Relaxed structures from a DFT study of an adlayer of CH3C on Ru(10-15)

They can include metastable forms and reference structures, such as a clean host or a free molecule. Learned potentials proposed many of the starting structures, and made any amorphous part.

A slab (C20H30Ru80), relaxed in rev-vdW-DF2 with the first 40 atoms held:
130
Lattice="12.5651 0 0 -1.1695 10.7792 0 0 0 25" pbc="T T F"
Ru 6.883 0.747 6
Ru 6.591 3.442 6
Ru 6.299 6.136 6
Ru 6.006 8.831 6
Ru 0.308 0.034 6.134
Ru 0.016 2.728 6.134
Ru -0.276 5.423 6.134
Ru -0.569 8.118 6.134
Ru 4.544 1.856 6.803
Ru 4.252 4.551 6.803
Ru 3.96 7.246 6.803
Ru 3.667 9.941 6.803
Ru 10.535 1.143 6.937
Ru 10.242 3.838 6.937
Ru 9.95 6.533 6.937
Ru 9.657 9.227 6.937
Ru 2.498 0.271 7.607
Ru 2.205 2.966 7.607
Ru 1.913 5.661 7.607
Ru 1.621 8.355 7.607
Ru 8.196 2.252 7.741
Ru 7.903 4.947 7.741
Ru 7.611 7.642 7.741
Ru 7.318 10.337 7.741
Ru 0.159 1.381 8.411
Ru -0.134 4.075 8.411
Ru -0.426 6.77 8.411
Ru -0.718 9.465 8.411
Ru 6.149 0.667 8.544
Ru 5.857 3.362 8.544
Ru 5.564 6.057 8.544
Ru 5.272 8.752 8.544
Ru 10.385 2.49 9.214
Ru 10.092 5.185 9.214
Ru 9.8 7.88 9.214
Ru 9.508 10.574 9.214
Ru 3.81 1.777 9.348
Ru 3.518 4.471 9.348
Ru 3.225 7.166 9.348
Ru 2.933 9.861 9.348
Ru 8.344 0.919 10.016
Ru 8.038 3.606 9.982
Ru 7.774 6.286 10.024
Ru 7.456 8.987 9.982
Ru 1.752 0.181 10.13
Ru 1.464 2.897 10.134
Ru 1.158 5.562 10.116
Ru 0.875 8.286 10.12
Ru 6.009 2.023 10.786
Ru 5.724 4.707 10.79
Ru 5.416 7.422 10.786
Ru 5.129 10.084 10.784
Ru 11.98 1.31 10.911
Ru 11.688 3.989 10.948
Ru 11.402 6.688 10.929
Ru 11.103 9.376 10.93
Ru 3.875 0.424 11.564
Ru 3.61 3.107 11.621
Ru 3.287 5.819 11.568
Ru 3.033 8.496 11.618
Ru 9.053 7.799 11.749
Ru 8.721 10.507 11.741
Ru 9.616 2.394 11.905
Ru 9.356 5.141 11.924
Ru 1.6 1.531 12.307
Ru 1.423 4.22 12.385
Ru 1.09 6.93 12.36
Ru 0.849 9.662 12.384
Ru 7.56 0.792 12.456
Ru 6.963 6.246 12.472
Ru 6.648 8.905 12.613
Ru 7.207 3.51 12.679
Ru 10.965 10.739 13.112
Ru 11.868 2.541 13.177
Ru 5.244 1.965 13.323
Ru 4.96 4.601 13.329
Ru 11.666 5.406 13.27
Ru 4.702 7.357 13.337
Ru 11.37 8.024 13.25
Ru 4.392 9.979 13.321
C 10.378 1.005 13.429
C 9.079 3.741 13.387
C 9.763 6.654 13.382
C 0.353 3.982 14.069
C -0.252 9.661 14.089
C 0.215 6.854 14.169
C 5.644 8.812 14.414
C 6.137 3.383 14.46
C 5.174 0.544 14.648
C 4.688 5.973 14.681
C 9.095 6.865 14.738
C 9.758 0.656 14.779
H 8.686 0.949 14.835
C 9.425 3.823 14.841
H 8.057 6.457 14.758
H 9.005 7.945 14.943
H 8.621 10.344 14.932
H 10.47 4.162 15.015
H 9.303 2.861 15.349
H 8.77 4.536 15.351
C 1.005 6.931 15.434
C 0.803 3.704 15.482
H 1.683 6.071 15.512
H 1.635 7.833 15.45
C 0.165 9.979 15.499
H 10.283 1.129 15.629
H 1.9 3.799 15.578
H 9.656 6.411 15.572
H 1.25 9.856 15.643
H 1.097 0.251 15.738
H 0.552 2.664 15.764
C 6.145 8.892 15.816
C 6.489 3.391 15.907
H 6.883 8.101 16.032
H 6.626 9.864 16.017
C 4.856 0.489 16.098
H 7.198 2.584 16.161
H 6.944 4.346 16.221
H 0.321 4.373 16.214
C 4.48 5.979 16.151
H -0.354 9.337 16.231
H 0.354 6.943 16.329
H 4.09 1.234 16.376
H 3.337 10.268 16.407
H 5.586 3.245 16.524
H 4.002 5.049 16.506
H 3.865 6.836 16.472
H 5.318 8.779 16.539
H 5.766 0.715 16.684
H 5.455 6.063 16.666

A slab (C20H30Ru80), relaxed in rev-vdW-DF2 with the first 40 atoms held:
130
Lattice="12.5651 0 0 -1.1695 10.7792 0 0 0 25" pbc="T T F"
Ru 6.883 0.747 6
Ru 6.591 3.442 6
Ru 6.299 6.136 6
Ru 6.006 8.831 6
Ru 0.308 0.034 6.134
Ru 0.016 2.728 6.134
Ru -0.276 5.423 6.134
Ru -0.569 8.118 6.134
Ru 4.544 1.856 6.803
Ru 4.252 4.551 6.803
Ru 3.96 7.246 6.803
Ru 3.667 9.941 6.803
Ru 10.535 1.143 6.937
Ru 10.242 3.838 6.937
Ru 9.95 6.533 6.937
Ru 9.657 9.227 6.937
Ru 2.498 0.271 7.607
Ru 2.205 2.966 7.607
Ru 1.913 5.661 7.607
Ru 1.621 8.355 7.607
Ru 8.196 2.252 7.741
Ru 7.903 4.947 7.741
Ru 7.611 7.642 7.741
Ru 7.318 10.337 7.741
Ru 0.159 1.381 8.411
Ru -0.134 4.075 8.411
Ru -0.426 6.77 8.411
Ru -0.718 9.465 8.411
Ru 6.149 0.667 8.544
Ru 5.857 3.362 8.544
Ru 5.564 6.057 8.544
Ru 5.272 8.752 8.544
Ru 10.385 2.49 9.214
Ru 10.092 5.185 9.214
Ru 9.8 7.88 9.214
Ru 9.508 10.574 9.214
Ru 3.81 1.777 9.348
Ru 3.518 4.471 9.348
Ru 3.225 7.166 9.348
Ru 2.933 9.861 9.348
Ru 8.342 0.914 10.002
Ru 8.041 3.61 9.986
Ru 7.766 6.291 10.004
Ru 7.452 8.989 9.977
Ru 1.749 0.178 10.138
Ru 1.469 2.891 10.135
Ru 1.157 5.567 10.117
Ru 0.871 8.286 10.126
Ru 6.012 2.039 10.788
Ru 5.73 4.694 10.793
Ru 5.419 7.418 10.788
Ru 5.126 10.086 10.787
Ru 11.978 1.309 10.918
Ru 11.689 3.995 10.926
Ru 11.398 6.688 10.926
Ru 11.101 9.377 10.933
Ru 3.872 0.422 11.564
Ru 3.605 3.112 11.627
Ru 3.285 5.809 11.571
Ru 3.03 8.49 11.621
Ru 9.043 7.806 11.744
Ru 8.716 10.509 11.739
Ru 9.591 2.403 11.87
Ru 9.378 5.143 11.931
Ru 1.611 1.525 12.313
Ru 7.565 0.825 12.449
Ru 1.406 4.206 12.389
Ru 1.101 6.923 12.36
Ru 0.854 9.652 12.39
Ru 6.981 6.213 12.466
Ru 6.654 8.909 12.609
Ru 7.208 3.506 12.667
Ru 10.966 10.743 13.123
Ru 11.784 2.58 13.18
Ru 11.349 7.989 13.247
Ru 5.247 1.961 13.317
Ru 4.97 4.604 13.331
Ru 11.636 5.317 13.29
Ru 4.707 7.359 13.332
Ru 4.39 9.974 13.316
C 10.375 0.949 13.426
C 9.989 3.821 13.418
C 9.695 6.698 13.376
C 0.406 3.915 14.098
C 0.181 6.802 14.148
C -0.27 9.626 14.078
C 6.129 3.377 14.45
C 5.651 8.814 14.408
C 5.134 0.545 14.633
C 4.673 5.968 14.674
C 9.059 6.868 14.75
C 9.757 0.631 14.783
H 8.68 0.905 14.834
H 8.01 6.491 14.778
C 9.53 3.812 14.86
H 8.686 4.492 15.009
H 9.004 7.943 14.995
H 8.636 10.323 14.956
H 9.198 2.821 15.181
C 0.953 6.887 15.425
C 0.914 3.668 15.494
H 1.657 6.05 15.507
H 1.551 7.81 15.461
C 0.099 9.939 15.504
H 10.273 1.133 15.622
H 1.985 3.923 15.585
H 10.339 4.124 15.55
H 9.619 6.365 15.555
H 0.82 2.598 15.745
H 1.186 9.865 15.668
H 0.977 0.194 15.756
C 6.131 8.899 15.817
C 6.515 3.383 15.892
H 6.871 8.113 16.047
H 6.604 9.874 16.024
C 4.79 0.485 16.076
H 7.215 2.564 16.134
C 4.459 5.97 16.144
H 0.351 4.242 16.249
H 6.992 4.33 16.197
H -0.404 9.262 16.214
H 4.018 1.227 16.343
H 0.288 6.869 16.31
H 3.272 10.262 16.38
H 5.62 3.251 16.523
H 3.998 5.032 16.498
H 3.83 6.817 16.464
H 5.295 8.782 16.528
H 5.691 0.714 16.675
H 5.433 6.071 16.657

A slab (C20H30Ru80), relaxed in rev-vdW-DF2 with the first 40 atoms held:
130
Lattice="12.5651 0 0 -1.1695 10.7792 0 0 0 25" pbc="T T F"
Ru 6.883 0.747 6
Ru 6.591 3.442 6
Ru 6.299 6.136 6
Ru 6.006 8.831 6
Ru 0.308 0.034 6.134
Ru 0.016 2.728 6.134
Ru -0.276 5.423 6.134
Ru -0.569 8.118 6.134
Ru 4.544 1.856 6.803
Ru 4.252 4.551 6.803
Ru 3.96 7.246 6.803
Ru 3.667 9.941 6.803
Ru 10.535 1.143 6.937
Ru 10.242 3.838 6.937
Ru 9.95 6.533 6.937
Ru 9.657 9.227 6.937
Ru 2.498 0.271 7.607
Ru 2.205 2.966 7.607
Ru 1.913 5.661 7.607
Ru 1.621 8.355 7.607
Ru 8.196 2.252 7.741
Ru 7.903 4.947 7.741
Ru 7.611 7.642 7.741
Ru 7.318 10.337 7.741
Ru 0.159 1.381 8.411
Ru -0.134 4.075 8.411
Ru -0.426 6.77 8.411
Ru -0.718 9.465 8.411
Ru 6.149 0.667 8.544
Ru 5.857 3.362 8.544
Ru 5.564 6.057 8.544
Ru 5.272 8.752 8.544
Ru 10.385 2.49 9.214
Ru 10.092 5.185 9.214
Ru 9.8 7.88 9.214
Ru 9.508 10.574 9.214
Ru 3.81 1.777 9.348
Ru 3.518 4.471 9.348
Ru 3.225 7.166 9.348
Ru 2.933 9.861 9.348
Ru 8.347 0.906 10.003
Ru 8.031 3.6 9.979
Ru 7.758 6.297 9.998
Ru 7.456 8.997 9.992
Ru 1.736 0.195 10.09
Ru 1.452 2.891 10.136
Ru 1.151 5.563 10.101
Ru 0.89 8.28 10.139
Ru 5.992 2.03 10.791
Ru 5.706 4.696 10.786
Ru 5.423 7.427 10.787
Ru 5.139 10.085 10.785
Ru 11.992 1.291 10.92
Ru 11.694 3.998 10.938
Ru 11.404 6.691 10.935
Ru 11.112 9.38 10.932
Ru 3.853 0.407 11.573
Ru 3.607 3.112 11.616
Ru 3.269 5.824 11.565
Ru 3.051 8.512 11.617
Ru 9.306 5.115 11.735
Ru 9.62 2.412 11.751
Ru 9.009 7.786 11.821
Ru 8.727 10.503 11.88
Ru 1.687 1.515 12.374
Ru 1.425 4.271 12.39
Ru 6.979 6.21 12.448
Ru 1.046 6.981 12.401
Ru 0.785 9.566 12.412
Ru 7.561 0.833 12.457
Ru 7.222 3.511 12.612
Ru 6.638 8.902 12.65
Ru 12.121 0.02 13.167
Ru 11.921 2.611 13.225
Ru 11.525 5.318 13.156
Ru 11.242 7.96 13.212
Ru 5.266 1.974 13.328
Ru 4.968 4.597 13.319
Ru 4.677 7.361 13.32
Ru 4.4 9.996 13.323
C 10.259 1.303 13.382
C 9.773 6.331 13.404
C 9.575 9.232 13.357
C 0.575 8.216 13.934
C 0.741 1.336 14.126
C 0.302 4.194 14.087
C 6.208 3.416 14.411
C 5.589 8.787 14.434
C 4.579 5.953 14.644
C 5.215 0.571 14.66
C 9.559 1.395 14.732
C 9.06 6.056 14.725
H 8.008 6.426 14.728
H 8.679 0.719 14.808
H 9.196 2.425 14.874
H 9.012 4.968 14.885
C 9.393 9.094 14.86
H 8.462 8.575 15.121
C 1.084 8.312 15.334
H 10.226 8.496 15.309
H 2.139 8.643 15.333
H 9.414 10.061 15.381
C 1.348 1.264 15.489
C 0.746 4.418 15.504
H 1.901 0.319 15.606
H 10.226 1.166 15.583
H 1.836 4.28 15.613
H 9.563 6.505 15.599
H 2.066 2.084 15.657
C 6.673 3.483 15.828
H 0.513 5.447 15.822
H 1.038 7.338 15.85
C 6.038 8.832 15.857
H 0.494 9.03 15.933
H 7.174 4.442 16.046
C 4.953 0.565 16.121
H 7.382 2.671 16.065
C 4.269 5.916 16.095
H 6.69 7.977 16.11
H 6.594 9.759 16.086
H 0.238 3.732 16.202
H 0.58 1.314 16.284
H 4.326 1.418 16.43
H 3.887 4.931 16.415
H 3.535 6.69 16.377
H 5.823 3.391 16.525
H 5.172 8.789 16.54
H 3.297 10.411 16.452
H 5.913 0.647 16.664
H 5.193 6.112 16.67

A slab (C20H30Ru80), relaxed in rev-vdW-DF2 with the first 40 atoms held:
130
Lattice="12.5651 0 0 -1.1695 10.7792 0 0 0 25" pbc="T T F"
Ru 6.883 0.747 6
Ru 6.591 3.442 6
Ru 6.299 6.136 6
Ru 6.006 8.831 6
Ru 0.308 0.034 6.134
Ru 0.016 2.728 6.134
Ru -0.276 5.423 6.134
Ru -0.569 8.118 6.134
Ru 4.544 1.856 6.803
Ru 4.252 4.551 6.803
Ru 3.96 7.246 6.803
Ru 3.667 9.941 6.803
Ru 10.535 1.143 6.937
Ru 10.242 3.838 6.937
Ru 9.95 6.533 6.937
Ru 9.657 9.227 6.937
Ru 2.498 0.271 7.607
Ru 2.205 2.966 7.607
Ru 1.913 5.661 7.607
Ru 1.621 8.355 7.607
Ru 8.196 2.252 7.741
Ru 7.903 4.947 7.741
Ru 7.611 7.642 7.741
Ru 7.318 10.337 7.741
Ru 0.159 1.381 8.411
Ru -0.134 4.075 8.411
Ru -0.426 6.77 8.411
Ru -0.718 9.465 8.411
Ru 6.149 0.667 8.544
Ru 5.857 3.362 8.544
Ru 5.564 6.057 8.544
Ru 5.272 8.752 8.544
Ru 10.385 2.49 9.214
Ru 10.092 5.185 9.214
Ru 9.8 7.88 9.214
Ru 9.508 10.574 9.214
Ru 3.81 1.777 9.348
Ru 3.518 4.471 9.348
Ru 3.225 7.166 9.348
Ru 2.933 9.861 9.348
Ru 8.341 0.919 10.012
Ru 8.04 3.603 9.978
Ru 7.771 6.284 10.011
Ru 7.461 8.996 9.984
Ru 1.762 0.195 10.121
Ru 1.463 2.886 10.142
Ru 1.157 5.567 10.119
Ru 0.883 8.274 10.113
Ru 6.006 2.021 10.79
Ru 5.72 4.708 10.793
Ru 5.416 7.42 10.791
Ru 5.137 10.078 10.783
Ru 11.959 1.321 10.889
Ru 11.393 6.663 10.9
Ru 11.117 9.371 10.944
Ru 11.689 3.997 10.962
Ru 3.601 3.13 11.602
Ru 3.284 5.824 11.576
Ru 3.027 8.479 11.614
Ru 3.851 0.429 11.652
Ru 9.045 7.796 11.734
Ru 8.746 10.515 11.73
Ru 9.627 2.395 11.897
Ru 9.365 5.144 11.911
Ru 1.533 1.492 12.329
Ru 0.777 9.633 12.294
Ru 1.415 4.22 12.387
Ru 1.052 6.958 12.381
Ru 7.572 0.783 12.46
Ru 6.974 6.246 12.462
Ru 6.694 8.88 12.599
Ru 7.249 3.511 12.664
Ru 11.859 2.536 13.196
Ru 10.993 10.668 13.166
Ru 5.188 2.045 13.256
Ru 4.981 4.614 13.333
Ru 11.646 5.436 13.291
Ru 4.723 7.37 13.339
Ru 11.308 8.078 13.284
Ru 4.373 9.932 13.253
C 10.396 1.011 13.443
C 9.105 3.749 13.392
C 9.73 6.651 13.39
C 4.271 0.448 13.959
C 0.336 4.008 14.072
C 0.18 6.943 14.185
C 6.182 3.33 14.427
C 5.649 8.881 14.396
C 11.233 9.468 14.647
C 9.637 0.661 14.717
H 8.591 1.052 14.716
C 4.751 5.984 14.689
H 7.973 6.279 14.685
C 8.955 6.812 14.697
C 9.479 3.85 14.84
H 8.4 10.348 14.819
H 8.735 7.877 14.863
H 10.462 4.352 15.001
C 3.339 0.4 15.136
H 2.576 1.198 15.098
H 1.638 10.213 15.189
H 9.541 2.871 15.326
H 8.735 4.436 15.393
C 0.846 3.815 15.479
H 1.742 6.348 15.534
C 0.918 7.075 15.477
H 10.129 1.048 15.629
H 1.917 4.074 15.554
H 9.517 6.444 15.573
H 1.37 8.078 15.566
H 0.748 2.758 15.782
C 6.086 9.009 15.818
C 6.499 3.226 15.881
H 6.509 10.008 16.015
H 3.922 0.52 16.067
H 7.226 2.418 16.075
H 6.849 8.258 16.093
C 11.317 9.577 16.124
H 0.288 4.428 16.206
C 4.62 5.982 16.168
H 6.918 4.16 16.297
H 0.254 6.919 16.348
H -0.192 9.636 16.44
H 5.586 2.994 16.456
H 4.195 5.037 16.544
H 3.995 6.819 16.521
H 5.229 8.878 16.5
H 10.817 10.488 16.494
H 5.618 6.103 16.631
H 10.875 8.699 16.628

A slab (C24H36Ru80), relaxed in rev-vdW-DF2 with the first 40 atoms held:
140
Lattice="12.5651 0 0 -1.1695 10.7792 0 0 0 25" pbc="T T F"
Ru 6.883 0.747 6
Ru 6.591 3.442 6
Ru 6.299 6.136 6
Ru 6.006 8.831 6
Ru 0.308 0.034 6.134
Ru 0.016 2.728 6.134
Ru -0.276 5.423 6.134
Ru -0.569 8.118 6.134
Ru 4.544 1.856 6.803
Ru 4.252 4.551 6.803
Ru 3.96 7.246 6.803
Ru 3.667 9.941 6.803
Ru 10.535 1.143 6.937
Ru 10.242 3.838 6.937
Ru 9.95 6.533 6.937
Ru 9.657 9.227 6.937
Ru 2.498 0.271 7.607
Ru 2.205 2.966 7.607
Ru 1.913 5.661 7.607
Ru 1.621 8.355 7.607
Ru 8.196 2.252 7.741
Ru 7.903 4.947 7.741
Ru 7.611 7.642 7.741
Ru 7.318 10.337 7.741
Ru 0.159 1.381 8.411
Ru -0.134 4.075 8.411
Ru -0.426 6.77 8.411
Ru -0.718 9.465 8.411
Ru 6.149 0.667 8.544
Ru 5.857 3.362 8.544
Ru 5.564 6.057 8.544
Ru 5.272 8.752 8.544
Ru 10.385 2.49 9.214
Ru 10.092 5.185 9.214
Ru 9.8 7.88 9.214
Ru 9.508 10.574 9.214
Ru 3.81 1.777 9.348
Ru 3.518 4.471 9.348
Ru 3.225 7.166 9.348
Ru 2.933 9.861 9.348
Ru 8.343 0.916 10.005
Ru 8.04 3.597 9.991
Ru 7.745 6.301 9.975
Ru 7.45 8.98 9.979
Ru 1.757 0.184 10.117
Ru 1.46 2.895 10.12
Ru 1.177 5.585 10.129
Ru 0.883 8.269 10.138
Ru 5.984 2.018 10.809
Ru 5.703 4.717 10.78
Ru 5.444 7.408 10.811
Ru 5.119 10.078 10.786
Ru 11.991 1.302 10.935
Ru 11.709 4.023 10.875
Ru 11.351 6.688 10.929
Ru 11.114 9.363 10.871
Ru 3.885 0.445 11.592
Ru 3.597 3.1 11.587
Ru 9.626 2.425 11.749
Ru 9.337 5.105 11.725
Ru 3.32 5.817 11.681
Ru 9.049 7.79 11.744
Ru 3.028 8.503 11.677
Ru 8.721 10.465 11.766
Ru 1.66 1.548 12.293
Ru 1.345 4.173 12.395
Ru 0.739 9.693 12.396
Ru 7.634 0.771 12.5
Ru 7.328 3.537 12.538
Ru 1.06 6.926 12.473
Ru 7.003 6.124 12.557
Ru 6.669 9.008 12.624
Ru 12.074 0.012 13.219
Ru 11.806 2.567 13.231
Ru 11.282 8.124 13.226
C 10.019 3.877 13.311
Ru 4.997 4.638 13.348
Ru 11.582 5.294 13.278
C 9.432 9.16 13.347
Ru 4.386 10.013 13.342
C 2.84 7.119 13.368
Ru 5.242 1.93 13.5
Ru 4.899 7.32 13.472
C 7.229 2.098 13.935
C 0.407 3.946 14.128
C -0.233 9.713 14.134
C -0.073 6.841 14.204
C 6.157 5.945 14.392
C 5.698 8.949 14.441
C 4.955 0.453 14.731
C 11.714 1.266 14.65
C 4.712 3.329 14.74
C 9.757 4.368 14.716
H 8.76 4.81 14.835
H 8.289 8.079 14.836
C 8.958 8.949 14.776
C 2.971 7.132 14.879
H 10.459 5.254 14.955
H 8.429 9.837 15.155
H 8.903 1.835 15.255
C 7.817 2.013 15.308
H 2.557 6.211 15.309
H 4.035 7.174 15.284
H 2.487 8.025 15.294
H 1.75 0.316 15.524
H 1.538 2.806 15.518
H 9.982 3.64 15.507
C 1.027 3.783 15.479
H 9.812 8.761 15.459
C 0.361 10.016 15.47
H 1.314 9.494 15.636
H 1.788 4.548 15.693
C 0.001 6.901 15.707
C 6.668 5.858 15.795
H 7.364 1.181 15.868
H 7.641 2.932 15.895
C 6.035 9.076 15.89
H 6.976 4.827 16.033
H 7.543 6.506 15.972
C 11.526 1.229 16.12
H 11.555 7.106 16.109
H 0.653 7.691 16.095
H 6.368 10.096 16.14
C 4.629 0.28 16.168
C 4.391 3.501 16.179
H 0.33 5.955 16.155
H 6.825 8.389 16.218
H 0.276 3.805 16.29
H -0.323 9.763 16.301
H 3.697 0.802 16.435
H 4.131 4.541 16.438
H 11.054 0.29 16.457
H 10.929 2.079 16.498
H 3.558 2.852 16.492
H 5.895 6.139 16.535
H 5.147 8.862 16.512
H 3.355 10.003 16.466
H -0.054 1.29 16.615
H 5.428 0.724 16.791
H 5.264 3.209 16.792

A slab (C24H36Ru80), relaxed in rev-vdW-DF2 with the first 40 atoms held:
140
Lattice="12.5651 0 0 -1.1695 10.7792 0 0 0 25" pbc="T T F"
Ru 6.883 0.747 6
Ru 6.591 3.442 6
Ru 6.299 6.136 6
Ru 6.006 8.831 6
Ru 0.308 0.034 6.134
Ru 0.016 2.728 6.134
Ru -0.276 5.423 6.134
Ru -0.569 8.118 6.134
Ru 4.544 1.856 6.803
Ru 4.252 4.551 6.803
Ru 3.96 7.246 6.803
Ru 3.667 9.941 6.803
Ru 10.535 1.143 6.937
Ru 10.242 3.838 6.937
Ru 9.95 6.533 6.937
Ru 9.657 9.227 6.937
Ru 2.498 0.271 7.607
Ru 2.205 2.966 7.607
Ru 1.913 5.661 7.607
Ru 1.621 8.355 7.607
Ru 8.196 2.252 7.741
Ru 7.903 4.947 7.741
Ru 7.611 7.642 7.741
Ru 7.318 10.337 7.741
Ru 0.159 1.381 8.411
Ru -0.134 4.075 8.411
Ru -0.426 6.77 8.411
Ru -0.718 9.465 8.411
Ru 6.149 0.667 8.544
Ru 5.857 3.362 8.544
Ru 5.564 6.057 8.544
Ru 5.272 8.752 8.544
Ru 10.385 2.49 9.214
Ru 10.092 5.185 9.214
Ru 9.8 7.88 9.214
Ru 9.508 10.574 9.214
Ru 3.81 1.777 9.348
Ru 3.518 4.471 9.348
Ru 3.225 7.166 9.348
Ru 2.933 9.861 9.348
Ru 8.349 0.909 10.031
Ru 8.047 3.597 9.984
Ru 7.77 6.274 10.003
Ru 7.465 9.002 10.002
Ru 1.74 0.2 10.12
Ru 1.448 2.875 10.112
Ru 1.153 5.576 10.121
Ru 0.875 8.271 10.092
Ru 6.005 2.024 10.781
Ru 5.704 4.708 10.786
Ru 5.401 7.413 10.781
Ru 5.123 10.084 10.784
Ru 11.982 1.303 10.921
Ru 11.678 4.008 10.914
Ru 11.399 6.669 10.891
Ru 11.091 9.383 10.925
Ru 3.627 3.141 11.599
Ru 3.265 5.822 11.557
Ru 3.034 8.497 11.611
Ru 3.924 0.422 11.666
Ru 9.036 7.78 11.717
Ru 8.773 10.456 11.788
Ru 9.652 2.42 11.93
Ru 9.381 5.136 11.904
Ru 0.734 9.646 12.333
Ru 1.61 1.542 12.407
Ru 1.401 4.217 12.366
Ru 6.974 6.235 12.446
Ru 1.053 7 12.383
Ru 7.518 0.795 12.529
Ru 6.652 8.835 12.599
Ru 7.241 3.554 12.69
Ru 11.992 2.619 13.233
Ru 11.237 8.102 13.243
C 9.35 0.889 13.28
Ru 4.947 4.597 13.312
Ru 11.669 5.457 13.299
Ru 4.662 7.337 13.314
Ru 11.018 10.72 13.346
C 2.814 0.29 13.408
Ru 5.36 1.971 13.359
C 9.137 3.767 13.4
C 9.7 6.627 13.375
Ru 4.511 9.982 13.367
C 0.417 4.149 14.123
C 0.132 7.024 14.165
C 5.688 8.659 14.426
C 6.182 3.504 14.461
H 7.922 6.154 14.596
C 8.874 6.742 14.648
C 5.86 0.621 14.676
C 12.249 1.394 14.682
C 4.571 5.951 14.66
C 10.922 9.301 14.693
C 9.269 0.671 14.766
C 9.582 3.863 14.83
H 8.596 7.792 14.806
C 2.909 0.213 14.904
H 10.514 4.474 14.947
H 7.954 10.378 14.954
H 8.425 1.228 15.205
H 2.442 10.2 15.22
H 10.184 0.97 15.289
H 9.818 2.882 15.258
H 2.023 4.984 15.263
H 0.745 10.74 15.306
H 3.241 1.166 15.356
C 1.262 4.201 15.359
H 1.796 3.249 15.507
H 8.833 4.338 15.47
H 9.411 6.391 15.546
H 1.82 6.909 15.505
C 0.798 7.31 15.476
H 0.876 8.396 15.63
C 6.176 8.567 15.834
C 6.565 3.651 15.893
H 6.777 7.656 15.983
H 6.959 4.662 16.098
C 4.338 5.932 16.128
H 6.8 9.425 16.132
C 5.929 0.6 16.163
C 12.389 1.549 16.157
H 7.335 2.927 16.205
C 10.72 9.128 16.153
H 0.666 4.417 16.266
H 0.235 6.88 16.324
H 10.638 8.067 16.438
H 6.963 0.721 16.534
H 0.87 1.396 16.476
H 12.088 2.553 16.495
H 3.875 4.989 16.464
H 3.707 6.774 16.458
H 5.335 8.519 16.546
H 9.803 9.645 16.489
H 5.329 1.41 16.604
H 5.693 3.512 16.553
H 4.386 10.425 16.564
H 11.785 0.811 16.706
H 5.302 6.027 16.658
H -1.004 9.564 16.72
